Relaxed structures from a DFT study of these cases:
- an O vacancy with added H near the interface of HfO2/SiO2 on Si0.75Ge0.25(001) strained to Si
- an O vacancy near the interface of HfO2/SiO2 on Si0.75Ge0.25(001) strained to Si

They can include metastable forms and reference structures, such as a clean host or a free molecule. Learned potentials proposed many of the starting structures, and made any amorphous part.

A periodic cell (Ge22H5Hf33O129Si100, net moment 1 μB), relaxed in r2SCAN:
289
Lattice="10.8885 0 0 0 10.8885 0 1.0626 -0.3853 38.1647" pbc="T T T"
O 2.839 2.784 0.072
O 8.306 8.153 0.114
Si 4.049 3.877 0.212
Si 9.477 9.284 0.187
Si 1.594 1.763 0.32
Si 2 7.071 0.285
Si 4.067 9.405 0.263
Si 7.205 6.994 0.388
Si 7.503 1.815 0.479
Si 9.142 3.586 0.472
Ge 2.828 0.073 1.528
Si 0.243 8.153 1.487
Si 8.518 0.067 1.625
Si 5.677 2.791 1.597
Si 3.074 5.523 1.629
Ge 5.586 8.197 1.612
Ge 8.304 5.406 1.719
Ge 0.066 2.773 1.752
Si 4.291 1.394 2.923
Si 9.806 6.808 2.947
Ge 1.554 4.232 2.983
Si 1.517 9.542 2.956
Ge 7.015 9.631 2.953
Si 6.914 4.112 3.121
Si 4.335 6.828 3.099
Si 9.765 1.314 3.164
Ge 2.928 2.756 4.341
Ge 8.398 8.177 4.33
Si 5.61 0.062 4.356
Si 8.343 2.736 4.415
Si 0.198 5.529 4.42
Si 2.909 8.223 4.356
Si 0.257 -0.023 4.457
Si 5.651 5.497 4.502
Si 6.968 1.39 5.736
Si 1.559 6.879 5.739
Si 1.585 1.392 5.792
Si 4.254 4.128 5.764
Si 9.73 4.12 5.767
Si 7.042 6.854 5.815
Si 9.733 9.542 5.753
Si 4.28 9.574 5.754
Ge 8.348 0.026 7.115
Ge 5.604 2.741 7.127
Si 0.205 2.759 7.147
Ge 2.9 5.506 7.138
Si 5.656 8.226 7.15
Si 2.963 0.07 7.156
Si 8.407 5.493 7.167
Ge 11.059 8.175 7.152
Si 9.724 1.394 8.503
Si 1.541 4.135 8.533
Ge 6.989 4.135 8.532
Si 4.312 6.844 8.514
Ge 1.555 9.598 8.524
Si 4.287 1.404 8.578
Si 9.721 6.829 8.588
Si 7 9.573 8.552
Si 11.022 0.038 9.894
Si 5.686 0.071 9.932
Ge 8.346 2.708 9.943
Si 2.942 2.828 9.896
Si 5.615 5.493 9.92
Si 11.102 5.481 9.938
Ge 2.954 8.199 9.917
Si 8.35 8.215 9.927
Si 1.534 1.437 11.119
Si 9.698 4.136 11.249
Si 4.347 9.593 11.249
Si 1.583 6.834 11.315
Si 6.961 6.856 11.255
Si 9.689 9.572 11.335
Si 6.992 1.369 11.43
Si 4.302 4.151 11.358
Ge 2.937 0.134 12.479
Ge 11.044 2.705 12.543
Ge 8.332 5.516 12.647
Si 11.097 8.206 12.648
Si 2.983 5.57 12.73
Ge 5.637 8.212 12.702
Si 8.331 -0.03 12.823
Si 5.666 2.806 12.787
Ge 1.519 4.143 13.902
Si 1.62 9.632 13.856
Si 4.254 1.382 14.03
Si 9.709 6.897 13.996
Si 9.745 1.364 14.055
Si 7.005 4.215 14.182
Si 4.261 6.951 14.218
Ge 6.975 9.473 14.33
Si 2.61 2.537 15.22
Si 10.85 5.305 15.249
Si 0.513 0.219 15.279
Si 8.699 3.017 15.321
Si 3.212 8.804 15.35
Si 5.005 10.47 15.364
Si 5.989 5.951 15.506
O 1.544 1.409 15.737
O 9.795 4.154 15.816
Si 7.351 7.858 16.182
H 0.738 5.913 16.349
O 8.186 2.203 16.645
O 3.113 3.291 16.565
O 11.12 10.291 16.678
H 5.284 0.021 16.761
O 2.388 8.667 16.801
O 5.255 5.487 16.914
O 8.69 7.725 17.145
H 6.345 8.446 17.127
Si 1.17 9.366 17.646
Si 2.654 3.337 18.116
O 6.545 3.558 18.08
Si 7.901 2.679 18.166
O 1.13 3.928 18.242
O 10.081 5.818 18.237
Si 5.381 4.66 18.284
O 11.063 8.252 18.271
Si 9.702 7.382 18.365
O 2.727 1.847 18.722
O 9.294 3.368 18.678
O 3.893 4.185 18.767
Si 10.565 4.397 18.848
O 1.849 10.235 18.837
O 7.463 1.447 19.095
O 5.979 5.573 19.482
Si 2.058 0.728 19.668
O 8.975 7.656 19.82
O 0.588 1.315 20.062
O 6.705 10.023 20.138
Si 7.558 0.508 20.398
O 10.789 4.625 20.422
O 9.158 0.238 20.581
O 2.928 0.516 21.011
Si 6.412 5.151 20.986
Si 10.41 1.015 21.215
O 7.856 4.489 21.238
Si 9.202 7.941 21.403
Hf 6.023 8.755 21.465
O 5.305 4.113 21.599
O 6.407 6.618 21.701
O 10.377 8.909 21.733
O 7.096 1.174 21.789
O 3.27 5.712 21.819
Hf 9.733 4.421 22.007
O 4.171 8.184 22.041
O 10.034 2.375 22.088
O 7.871 8.532 22.236
O 2.866 3.096 22.308
Si 3.904 4.318 22.347
O 9.34 6.537 22.265
O 1.569 7.657 22.294
O 11.068 0.241 22.483
Si 3.031 7.141 22.523
O 5.415 10.23 22.722
Hf 3.15 0.99 22.922
O 11.307 4.781 23.315
Hf 0.708 9.191 23.269
O 2.6 9.913 23.434
Hf 7.593 6.599 23.517
Hf 6.592 0.81 23.678
O 4.909 1.906 23.722
O 1.604 1.774 23.886
O 3.851 4.547 24.006
O 6.481 4.963 23.981
Hf 10.447 1.494 24.118
O 8.872 4.824 24.127
O 8.419 1.936 24.169
O 3.358 7.16 24.199
O 5.89 7.574 24.217
Hf 1.855 3.787 24.333
Hf 4.452 9.153 24.277
O 11.481 7.787 24.808
Hf 10.442 5.996 24.898
O 10.647 10.553 24.884
O 8.749 7.422 24.958
O 6.228 10.112 25.04
Hf 5.046 5.877 25.143
O 3.721 0.295 25.208
Hf 7.511 3.562 25.174
O 11.01 3.029 25.413
O 1.39 5.438 25.632
O 6.583 1.632 25.693
Hf 4.545 2.155 25.86
O 2.724 2.971 26.058
O 5.593 3.967 26.092
Hf 2.167 7.279 26.165
O 3.722 8.734 26.179
O 6.711 6.23 26.479
O 3.769 5.986 26.666
O 8.607 9.735 26.678
O 9.802 5.959 26.773
Hf 8.305 7.552 26.947
Hf 10.528 10.38 26.942
Hf 6.824 10.609 26.906
O 1.459 0.736 27.001
O 1.287 9.08 27.02
O 8.003 3.719 27.065
Hf 3.025 10.437 27.052
O 9.928 1.413 27.183
Hf 0.946 2.677 27.314
O 4.693 0.859 27.501
O 6.495 8.783 27.708
Hf 6.517 4.88 28.051
O 1.953 6.869 28.226
O 9.979 7.914 28.177
O 7.268 1.098 28.341
O 10.395 3.874 28.357
Hf 8.882 2.455 28.53
O 2.245 3.757 28.475
O 4.908 3.644 28.621
Hf 3.388 5.435 28.651
O 8.031 6.137 28.707
Hf 9.963 5.816 28.907
O 5.231 6.358 29.003
O 2.777 9.686 29.016
O 10.626 10.3 29.026
Hf 0.842 8.476 29.129
Hf 5.599 1.847 29.354
O 0.928 1.831 29.499
Hf 5.766 8.299 29.54
O 7.305 3.432 29.555
O 5.41 10.455 29.812
O 3.73 1.476 30.048
O 11.076 6.903 30.267
O 9.282 1.845 30.427
Hf 2.358 2.937 30.354
O 2.903 5.082 30.535
O 7.386 8.182 30.514
Hf 10.902 0.456 30.737
Hf 3.605 10.331 30.67
O 9.541 4.635 30.884
O 4.402 8.44 31.039
O 0.927 9.33 31.038
O 5.853 2.472 31.388
Hf 7.931 3.211 31.545
O 1.949 0.827 31.752
O 1.054 3.655 31.806
Si 10.577 4.474 32.104
Si 7.712 8.375 32.084
O 3.502 3.349 32.222
O 7.072 4.899 32.214
O 9.172 7.81 32.349
Hf 11.165 7.838 32.29
O 9.882 0.061 32.429
O 2.392 7.182 32.411
O 7.464 9.921 32.465
Hf 2.513 5.154 32.611
Si 4.834 2.571 32.663
O 7.807 1.675 32.779
O 11.234 5.783 32.773
O 6.498 7.56 32.894
O 3.213 9.809 32.851
O 4.264 1.089 33.038
Si 8.409 0.216 33.074
Si 2.75 0.448 33.141
O 4.721 5.913 33.087
Hf 4.054 7.922 33.108
O 9.748 3.56 33.201
Si 6.372 5.908 33.229
O 5.442 3.297 33.992
O 11.197 8.701 34.076
O 1.924 0.758 34.457
O 2.434 5.166 34.575
O 7.184 5.813 34.642
O 8.259 0.039 34.698
Si 9.971 3.413 34.863
O 3.414 7.58 34.965
O 11.5 2.865 35.194
O 8.78 2.485 35.403
O 9.633 4.893 35.403
O 9.256 7.451 35.38
O 3.483 2.526 35.468
Si 5.11 2.781 35.52
Si 10.755 8.121 35.507
Si 1.951 1.946 35.572
Si 8.486 6.042 35.599
Si 2.434 6.422 35.591
Si 7.798 1.218 35.703
O 6.185 1.545 35.657
O 11.815 6.956 35.871
O 5.444 3.782 36.767
O 10.813 9.201 36.752
O 1.853 1.264 37.038
O 2.842 5.856 37.064
O 7.871 5.975 37.101
O 8.119 0.759 37.209
H 5.78 9.593 37.221
H 10.704 3.638 37.32
O 4.013 7.922 37.954

A periodic cell (Ge22H5Hf33O129Si100, charge -1), relaxed in r2SCAN:
289
Lattice="10.8885 0 0 0 10.8885 0 1.0626 -0.3853 38.1647" pbc="T T T"
O 2.849 2.771 0.058
O 8.319 8.14 0.106
Si 4.053 3.87 0.222
Si 9.481 9.279 0.2
Si 1.603 1.755 0.329
Si 2.004 7.066 0.296
Si 4.076 9.394 0.27
Si 7.212 6.989 0.401
Si 7.509 1.809 0.488
Si 9.15 3.577 0.479
Ge 2.837 0.062 1.533
Si 0.25 8.148 1.495
Si 8.52 0.058 1.633
Si 5.683 2.781 1.602
Si 3.074 5.513 1.634
Ge 5.595 8.191 1.623
Ge 8.314 5.398 1.725
Ge 0.076 2.764 1.76
Si 4.303 1.382 2.931
Ge 1.565 4.219 2.995
Si 9.817 6.798 2.956
Si 1.528 9.53 2.963
Ge 7.027 9.62 2.967
Si 6.926 4.098 3.124
Si 4.341 6.815 3.1
Si 9.775 1.301 3.168
Ge 8.411 8.166 4.343
Si 5.621 0.049 4.369
Ge 2.944 2.744 4.35
Si 8.353 2.72 4.42
Si 0.209 5.517 4.43
Si 2.919 8.207 4.362
Si 0.268 -0.037 4.46
Si 5.657 5.479 4.497
Si 6.984 1.376 5.748
Si 1.599 1.376 5.791
Si 4.272 4.114 5.776
Si 9.74 4.104 5.772
Si 7.043 6.833 5.808
Si 1.575 6.863 5.751
Si 9.752 9.529 5.766
Si 4.292 9.555 5.761
Ge 8.368 0.013 7.129
Si 0.222 2.74 7.145
Ge 5.619 2.725 7.14
Ge 2.92 5.489 7.149
Si 2.973 0.053 7.155
Si 8.405 5.477 7.157
Si 5.664 8.197 7.153
Ge 11.077 8.159 7.166
Si 9.753 1.382 8.517
Si 1.559 4.109 8.53
Ge 7.006 4.123 8.54
Si 4.327 6.824 8.538
Si 7.016 9.539 8.544
Ge 1.579 9.582 8.536
Si 4.298 1.378 8.58
Si 9.715 6.807 8.579
Si 5.697 0.021 9.914
Si 11.049 0.017 9.91
Ge 8.377 2.702 9.943
Si 2.957 2.802 9.897
Si 11.089 5.449 9.906
Si 5.635 5.468 9.943
Ge 2.971 8.188 9.941
Si 8.363 8.195 9.935
Si 1.565 1.406 11.142
Si 9.723 4.125 11.269
Si 1.537 6.817 11.273
Si 6.996 6.834 11.278
Si 4.392 9.556 11.285
Si 9.7 9.559 11.348
Si 7.011 1.331 11.371
Si 4.31 4.116 11.364
Ge 2.994 0.119 12.505
Ge 11.064 2.676 12.556
Si 5.709 2.733 12.74
Ge 8.352 5.481 12.677
Si 2.94 5.568 12.654
Si 11.105 8.194 12.664
Si 8.341 -0.022 12.807
Ge 5.666 8.147 12.761
Ge 1.585 4.094 13.885
Si 1.663 9.606 13.857
Si 9.759 1.347 14.082
Si 4.329 1.356 14.069
Si 6.962 4.173 14.137
Si 9.747 6.868 14.065
Si 4.232 6.841 14.181
Ge 7.034 9.482 14.336
Si 2.725 2.567 15.231
Si 10.919 5.224 15.218
Si 0.586 0.219 15.276
Si 8.672 3.031 15.297
Si 4.992 4.902 15.269
Si 3.269 8.735 15.321
Si 5.057 10.4 15.369
Si 8.258 7.814 15.634
O 1.623 1.406 15.691
O 9.805 4.133 15.805
H 7.22 6.785 15.873
H 0.786 5.83 16.338
O 8.097 2.292 16.649
O 3.024 3.256 16.677
O 11.224 10.287 16.694
H 5.293 -0.071 16.785
O 2.478 8.64 16.806
O 5.251 5.396 16.874
O 8.9 8.105 17.149
Si 1.297 9.383 17.651
Si 7.836 2.727 18.176
Si 2.573 3.402 18.2
O 6.411 3.491 18.249
O 10.04 5.941 18.188
O 1.043 3.982 18.291
Si 5.304 4.675 18.298
Si 9.799 7.535 18.367
O 11.227 8.296 18.391
O 9.194 3.499 18.674
O 3.796 4.294 18.828
Si 10.477 4.511 18.822
O 2.004 10.283 18.81
O 2.691 1.958 18.896
O 7.553 1.433 19.089
O 5.934 5.626 19.466
Si 2.054 0.738 19.706
O 9.02 7.759 19.813
O 11.415 1.207 20.049
O 6.649 10.064 20.148
Si 7.523 0.536 20.411
O 10.695 4.75 20.404
O 9.095 0.207 20.705
Si 6.367 5.188 20.963
O 2.883 0.515 21.077
Si 10.379 0.999 21.24
O 7.809 4.532 21.262
Si 9.189 7.985 21.406
Hf 5.988 8.78 21.46
O 5.266 4.149 21.593
O 6.36 6.647 21.701
O 7.018 1.236 21.777
O 3.23 5.743 21.84
O 10.348 8.946 21.805
Hf 9.696 4.447 21.996
O 10.032 2.398 22.072
O 4.141 8.216 22.08
O 7.836 8.556 22.224
O 2.833 3.125 22.334
O 9.311 6.57 22.26
O 1.539 7.686 22.334
Si 3.873 4.348 22.351
O 11.065 0.274 22.523
Si 3 7.169 22.549
O 5.397 10.252 22.735
Hf 3.123 1.014 22.962
O 11.277 4.8 23.32
Hf 0.689 9.224 23.314
Hf 7.567 6.615 23.498
O 2.583 9.934 23.484
Hf 6.565 0.845 23.67
O 4.886 1.941 23.742
O 1.581 1.806 23.923
O 3.832 4.578 24.015
O 6.457 4.985 23.992
Hf 10.426 1.531 24.128
O 8.846 4.851 24.129
O 8.396 1.968 24.159
O 3.335 7.182 24.225
O 5.871 7.592 24.23
Hf 1.835 3.82 24.34
Hf 4.442 9.171 24.287
O 11.451 7.816 24.844
Hf 10.419 6.02 24.898
O 10.622 10.592 24.909
O 8.718 7.439 24.955
O 6.214 10.14 25.047
O 3.708 0.329 25.232
Hf 7.493 3.59 25.178
Hf 5.027 5.901 25.152
O 10.985 3.064 25.431
O 1.369 5.468 25.637
O 6.57 1.659 25.699
Hf 4.531 2.185 25.878
O 2.708 3.002 26.07
O 5.579 3.995 26.107
Hf 2.15 7.304 26.178
O 3.709 8.76 26.196
O 6.691 6.256 26.495
O 3.75 6.006 26.679
O 8.594 9.755 26.688
O 9.778 5.981 26.775
Hf 6.811 -0.253 26.907
Hf 8.288 7.572 26.945
O 1.447 0.761 27.017
O 1.275 9.108 27.038
Hf 10.513 10.403 26.958
O 7.988 3.742 27.072
Hf 3.014 10.461 27.067
O 9.914 1.436 27.198
Hf 0.932 2.702 27.321
O 4.685 0.883 27.517
O 6.478 8.811 27.715
Hf 6.502 4.902 28.058
O 1.94 6.892 28.24
O 9.968 7.934 28.181
O 7.257 1.121 28.348
O 10.382 3.899 28.365
Hf 8.869 2.481 28.539
O 2.23 3.781 28.485
O 4.894 3.663 28.63
Hf 3.374 5.458 28.66
O 8.016 6.158 28.716
Hf 9.947 5.841 28.912
O 5.217 6.379 29.014
O 2.765 9.708 29.033
O 10.61 10.32 29.042
Hf 0.827 8.498 29.142
Hf 5.589 1.866 29.364
O 0.915 1.854 29.511
Hf 5.755 8.32 29.546
O 7.291 3.453 29.566
O 5.404 10.478 29.827
O 3.719 1.495 30.055
O 11.06 6.922 30.275
O 9.27 1.867 30.435
Hf 2.348 2.956 30.362
O 2.895 5.099 30.546
O 7.374 8.196 30.52
Hf 10.892 0.477 30.748
Hf 3.6 10.352 30.684
O 9.529 4.653 30.892
O 4.394 8.458 31.047
O 0.91 9.347 31.05
O 5.841 2.492 31.396
Hf 7.92 3.229 31.555
O 1.939 0.841 31.761
O 1.043 3.672 31.813
Si 10.564 4.489 32.112
Si 7.701 8.39 32.091
O 3.49 3.363 32.232
O 7.062 4.917 32.221
Hf 11.154 7.853 32.303
O 9.87 0.08 32.437
O 2.381 7.196 32.417
O 9.161 7.827 32.355
O 7.452 9.937 32.465
Hf 2.501 5.168 32.621
Si 4.823 2.586 32.672
O 7.792 1.689 32.783
O 11.222 5.797 32.781
O 6.488 7.577 32.904
O 3.202 9.822 32.859
O 4.255 1.099 33.036
Si 8.396 0.231 33.08
Si 2.74 0.461 33.15
O 4.713 5.928 33.093
Hf 4.043 7.935 33.118
O 9.738 3.571 33.206
Si 6.363 5.923 33.24
O 5.435 3.307 34
O 11.185 8.715 34.085
O 1.914 0.767 34.464
O 2.429 5.177 34.579
O 7.176 5.826 34.65
O 8.247 0.048 34.701
Si 9.964 3.421 34.872
O 3.403 7.59 34.97
O 11.495 2.872 35.195
O 8.771 2.492 35.403
O 9.626 4.903 35.404
O 9.248 7.459 35.382
O 3.476 2.535 35.465
Si 5.104 2.789 35.531
Si 10.746 8.13 35.519
Si 1.945 1.954 35.583
Si 8.479 6.05 35.611
Si 2.426 6.429 35.602
Si 7.791 1.224 35.713
O 6.178 1.551 35.659
O 11.805 6.959 35.866
O 5.443 3.788 36.772
O 10.813 9.206 36.76
O 1.853 1.267 37.042
O 2.834 5.858 37.067
O 7.867 5.977 37.108
O 8.12 0.761 37.211
H 5.786 9.578 37.222
H 10.705 3.619 37.319
O 4.026 7.908 37.953

A periodic cell (Ge22H5Hf33O129Si100, charge -1), relaxed in r2SCAN:
289
Lattice="10.8885 0 0 0 10.8885 0 1.0626 -0.3853 38.1647" pbc="T T T"
O 2.893 2.795 0.057
O 8.368 8.159 0.102
Si 4.096 3.897 0.212
Si 9.525 9.304 0.19
Si 1.646 1.779 0.33
Si 2.053 7.094 0.292
Si 4.128 9.419 0.258
Si 7.256 7.013 0.399
Si 7.554 1.835 0.485
Si 9.203 3.602 0.47
Ge 2.894 0.089 1.526
Si 0.304 8.183 1.489
Si 8.576 0.088 1.628
Si 5.736 2.819 1.598
Si 3.131 5.545 1.631
Ge 5.65 8.227 1.619
Ge 8.374 5.425 1.714
Ge 0.128 2.798 1.76
Si 4.361 1.412 2.925
Si 9.877 6.826 2.948
Ge 1.625 4.249 2.993
Si 1.589 9.56 2.958
Ge 7.085 9.652 2.963
Si 6.99 4.132 3.119
Si 4.405 6.848 3.096
Si 9.834 1.33 3.165
Ge 3.008 2.777 4.348
Ge 8.475 8.198 4.333
Si 5.685 0.086 4.365
Si 8.418 2.755 4.416
Si 0.275 5.552 4.427
Si 2.985 8.241 4.359
Si 0.335 -0.002 4.456
Si 5.737 5.524 4.491
Si 7.05 1.413 5.744
Si 1.644 6.897 5.747
Si 1.667 1.407 5.795
Si 9.811 4.136 5.77
Si 4.35 4.157 5.755
Si 7.123 6.873 5.818
Si 4.36 9.591 5.76
Si 9.818 9.559 5.753
Ge 8.442 0.046 7.114
Si 0.293 2.776 7.149
Ge 5.693 2.778 7.128
Ge 3.008 5.53 7.135
Si 3.046 0.086 7.162
Si 8.496 5.517 7.168
Ge 0.259 8.197 7.155
Si 5.74 8.243 7.157
Si 9.823 1.402 8.512
Si 1.658 4.147 8.514
Ge 7.086 4.164 8.537
Si 4.402 6.867 8.539
Ge 1.645 9.609 8.537
Si 7.097 9.589 8.545
Si 4.377 1.433 8.567
Si 9.822 6.842 8.593
Si 11.122 0.046 9.916
Si 5.785 0.105 9.902
Ge 8.454 2.733 9.932
Si 3.032 2.838 9.9
Si 0.357 5.498 9.911
Si 5.718 5.514 9.939
Ge 3.044 8.226 9.948
Si 8.447 8.231 9.923
Si 1.635 1.444 11.149
Si 9.865 4.14 11.199
Si 4.449 9.655 11.236
Si 7.074 6.883 11.269
Si 7.089 1.394 11.4
Si 4.392 4.158 11.36
Si 1.682 6.842 11.353
Si 9.779 9.576 11.352
Ge 3.055 0.165 12.52
Ge 11.143 2.709 12.566
Ge 8.505 5.5 12.559
Si 11.179 8.199 12.685
Ge 5.724 8.258 12.679
Si 8.405 0 12.799
Si 5.758 2.8 12.769
Si 3.116 5.584 12.759
Ge 1.658 4.125 13.918
Si 1.752 9.602 13.863
Si 7.154 4.235 14.037
Si 9.827 1.346 14.075
Si 4.384 1.392 14.109
Si 9.798 6.852 14.051
Si 4.49 6.921 14.215
Ge 7.072 9.51 14.307
Si 10.96 5.223 15.249
Si 0.618 0.185 15.265
Si 2.711 2.54 15.274
Si 8.722 3.013 15.291
Si 6.366 6.006 15.331
Si 3.336 8.737 15.361
Si 5.122 10.433 15.396
Si 8.081 7.625 15.471
O 1.633 1.387 15.705
O 9.872 4.091 15.819
H 0.814 5.83 16.375
O 8.011 2.309 16.599
O 3.052 3.283 16.687
O 11.217 10.277 16.68
H 5.401 -0.035 16.801
H 5.027 6.032 16.826
O 2.468 8.638 16.804
O 8.642 7.839 17.051
O 4.372 5.723 17.511
Si 1.213 9.283 17.628
O 6.207 3.619 17.948
Si 7.612 2.795 18.09
O 9.968 5.819 18.127
Si 2.465 3.216 18.193
Si 9.642 7.395 18.249
O 11.059 8.174 18.18
O 0.922 3.794 18.256
Si 5.012 4.615 18.477
O 2.501 1.668 18.642
O 9.003 3.474 18.659
Si 10.365 4.39 18.776
O 1.81 10.06 18.931
O 7.226 1.563 19.073
O 3.653 3.911 19.085
O 5.833 5.403 19.634
Si 1.931 0.599 19.684
O 8.932 7.667 19.733
O 11.343 1.168 20.076
O 6.543 10.092 20.125
Si 7.366 0.605 20.357
O 10.609 4.651 20.352
O 8.961 0.31 20.567
O 2.812 0.513 21.044
Si 6.319 5.085 21.115
Si 10.255 0.993 21.223
Si 9.154 7.936 21.318
O 7.77 4.462 21.396
Hf 5.952 8.763 21.431
O 6.317 6.6 21.745
O 10.344 8.888 21.658
O 6.919 1.252 21.768
O 5.246 4.04 21.767
O 3.237 5.705 21.853
Hf 9.686 4.43 22.002
O 9.977 2.385 22.086
O 4.11 8.194 22.079
O 7.814 8.535 22.148
O 9.278 6.552 22.228
O 1.51 7.636 22.312
O 2.754 3.107 22.379
Si 3.819 4.305 22.417
O 10.854 0.204 22.518
Si 2.975 7.135 22.543
O 5.373 10.217 22.721
Hf 3.056 0.986 22.944
O 11.248 4.797 23.325
Hf 11.509 9.175 23.252
O 2.503 9.91 23.442
Hf 7.546 6.604 23.496
Hf 6.508 0.834 23.66
O 4.818 1.909 23.741
O 1.494 1.746 23.892
O 6.426 4.983 24.018
Hf 10.352 1.479 24.136
O 3.764 4.549 24.071
O 8.815 4.843 24.146
O 8.334 1.943 24.156
O 3.301 7.159 24.218
O 5.842 7.584 24.243
Hf 4.397 9.146 24.268
Hf 1.765 3.77 24.354
O 11.418 7.79 24.81
Hf 10.382 6.002 24.91
O 10.58 10.544 24.914
O 8.688 7.437 24.957
O 6.152 10.132 25.043
O 3.64 0.3 25.208
Hf 7.452 3.575 25.182
Hf 4.994 5.894 25.165
O 10.934 3.03 25.433
O 6.517 1.648 25.693
O 1.324 5.441 25.652
Hf 4.483 2.167 25.861
O 2.648 2.953 26.075
O 5.535 3.977 26.119
Hf 2.108 7.284 26.168
O 3.665 8.738 26.178
O 6.652 6.244 26.51
O 3.711 5.998 26.685
O 8.538 9.744 26.687
O 9.737 5.972 26.785
Hf 6.753 -0.266 26.902
Hf 8.246 7.564 26.947
O 1.394 0.733 27.026
O 1.233 9.081 27.027
Hf 2.968 10.441 27.046
Hf 10.465 10.372 26.957
O 7.949 3.728 27.073
O 9.868 1.409 27.198
Hf 0.89 2.675 27.33
O 4.639 0.861 27.5
O 6.431 8.796 27.712
Hf 6.466 4.888 28.071
O 1.894 6.873 28.235
O 9.928 7.935 28.175
O 7.211 1.11 28.342
O 10.341 3.882 28.365
Hf 8.828 2.462 28.534
O 2.194 3.77 28.485
O 4.857 3.652 28.65
Hf 3.335 5.449 28.661
O 7.982 6.147 28.727
Hf 9.914 5.829 28.91
O 5.182 6.368 29.021
O 2.735 9.685 29.015
O 10.581 10.307 29.049
Hf 11.686 8.486 29.135
Hf 5.553 1.85 29.366
O 0.891 1.844 29.516
Hf 5.729 8.309 29.549
O 7.264 3.444 29.568
O 5.364 10.463 29.822
O 3.686 1.477 30.056
O 11.024 6.919 30.273
O 9.241 1.851 30.431
Hf 2.327 2.95 30.363
O 2.86 5.093 30.549
O 7.354 8.207 30.52
Hf 10.869 0.467 30.748
Hf 3.553 10.331 30.673
O 9.514 4.638 30.897
O 4.363 8.445 31.043
O 0.913 9.338 31.045
O 5.826 2.471 31.395
Hf 7.902 3.219 31.553
O 1.919 0.833 31.77
O 1.031 3.658 31.823
Si 10.553 4.478 32.115
Si 7.688 8.393 32.09
O 3.485 3.361 32.228
O 7.052 4.91 32.225
Hf 11.145 7.846 32.297
O 9.856 0.072 32.441
O 2.371 7.186 32.421
O 9.15 7.833 32.354
O 7.437 9.937 32.479
Hf 2.489 5.16 32.628
Si 4.813 2.577 32.673
O 7.784 1.688 32.794
O 11.211 5.79 32.778
O 6.478 7.573 32.901
O 3.191 9.816 32.859
O 4.241 1.097 33.049
Si 8.385 0.229 33.089
O 4.709 5.923 33.103
Hf 4.035 7.93 33.114
Si 2.73 0.454 33.154
O 9.733 3.566 33.216
Si 6.359 5.921 33.245
O 5.438 3.301 33.994
O 11.195 8.71 34.077
O 1.918 0.766 34.477
O 2.424 5.182 34.588
O 8.248 0.051 34.712
O 7.185 5.833 34.651
Si 9.97 3.424 34.877
O 3.402 7.598 34.97
O 11.502 2.874 35.2
O 8.779 2.497 35.416
O 9.634 4.908 35.408
O 9.259 7.469 35.38
O 3.485 2.547 35.468
Si 5.114 2.796 35.529
Si 10.758 8.138 35.516
Si 1.956 1.959 35.588
Si 8.49 6.06 35.609
Si 2.431 6.437 35.607
Si 7.799 1.23 35.724
O 6.187 1.558 35.672
O 11.811 6.966 35.88
O 10.838 9.227 36.747
O 5.466 3.81 36.757
O 1.88 1.282 37.054
O 2.86 5.88 37.072
O 7.888 5.998 37.113
O 8.138 0.772 37.223
H 5.837 9.6 37.209
H 10.763 3.646 37.314
O 4.082 7.927 37.944
